Crystal record: La3Pd (Pnma)

The starting structure is a guess, made by putting other elements into another crystal's structure, and relaxing or resizing it with learned potentials.

Method
r2SCAN: meta-GGA DFT (our DFT code), gave the structure
HSE06: hybrid DFT (our DFT code), at the r2SCAN geometry
PBEsol: plane-wave DFT (our DFT code), relaxed for itself

Computing times, on virtual CPUs of a shared AMD EPYC server
Method | k-points | One run
r2SCAN (our DFT code) | 5×3×5 | 71 s on 2 CPUs
r2SCAN (VASP) | 5×3×5 | not given
PBEsol (our DFT code) | 5×3×5 | 1.9 min on 1 CPU
TASK (VASP) | 5×3×5 | not given
r2SCAN+SOC (our DFT code) | 5×3×5 | 2.3 min on 16 CPUs
HSE06 (our DFT code) | 5×3×5 | 3.8 min on 12 CPUs
HISS (our DFT code) | 5×3×5 | 3.5 min on 12 CPUs
One run is the wall time to compute the 16-atom cell from scratch, at fixed geometry with those k-points, plus any analysis of its bands, orbitals and charges, which differs between methods.

HSE06 tends to make a metal's bands too wide and its moments too large, so a GGA is often nearer to measurement. The density of states is a broadened average over interpolated bands, and can be 20% or more from the value at the Fermi level itself.

Structure
The crystal is orthorhombic (Pnma). Its primitive cell in POSCAR format:
La3Pd
1.0
7.3382 0 0
0 10.3871 0
0 0 6.7732
Pd La
4 12
Direct
0.3756 0.25 0.9221
0.6244 0.75 0.0779
0.1244 0.75 0.4221
0.8756 0.25 0.5779
0.0222 0.25 0.1464
0.9778 0.75 0.8536
0.4778 0.75 0.6464
0.5222 0.25 0.3536
0.1692 0.0609 0.6714
0.8308 0.9391 0.3286
0.3308 0.9391 0.1714
0.6692 0.0609 0.8286
0.6692 0.4391 0.8286
0.3308 0.5609 0.1714
0.8308 0.5609 0.3286
0.1692 0.4391 0.6714

Stability
At 0 K, PBEsol finds no imaginary vibration at the zone centre.

Properties
Property | Method and value
Formation energy (eV/atom) | r2SCAN gives −0.445, PBEsol gives −0.390
Volume per atom (Å³) | r2SCAN gives 32.27, PBEsol gives 30.16
Bulk modulus (GPa) | PBEsol gives 39
Density of states within 0.4 eV of E_F (states/eV per atom) | r2SCAN gives 1.17, HSE06 gives 0.96, PBEsol gives 1.25
Shear modulus (GPa) | PBEsol gives 16

It has no band gap in r2SCAN, and the states at the Fermi level are mainly La d. It has none in HSE06 or HISS either.